Relaxed crystal structures

Li2HgGeSe4 (I-42m), relaxed in r2SCAN+rVV10:
{"group": "I-42m", "cell": {"a": 5.803, "c": 11.484}, "sites": [["Li", "4d", 0, 0.5, 0.25], ["Hg", "2a", 0, 0, 0], ["Ge", "2b", 0, 0, 0.5], ["Se", "8i", 0.2258, 0.2258, 0.3725]]}

CdAu2SnSe4 (I-42m), relaxed in r2SCAN+rVV10:
{"group": "I-42m", "cell": {"a": 6.022, "c": 11.994}, "sites": [["Au", "4d", 0, 0.5, 0.25], ["Cd", "2a", 0, 0, 0], ["Sn", "2b", 0, 0, 0.5], ["Se", "8i", 0.2437, 0.2437, 0.372]]}
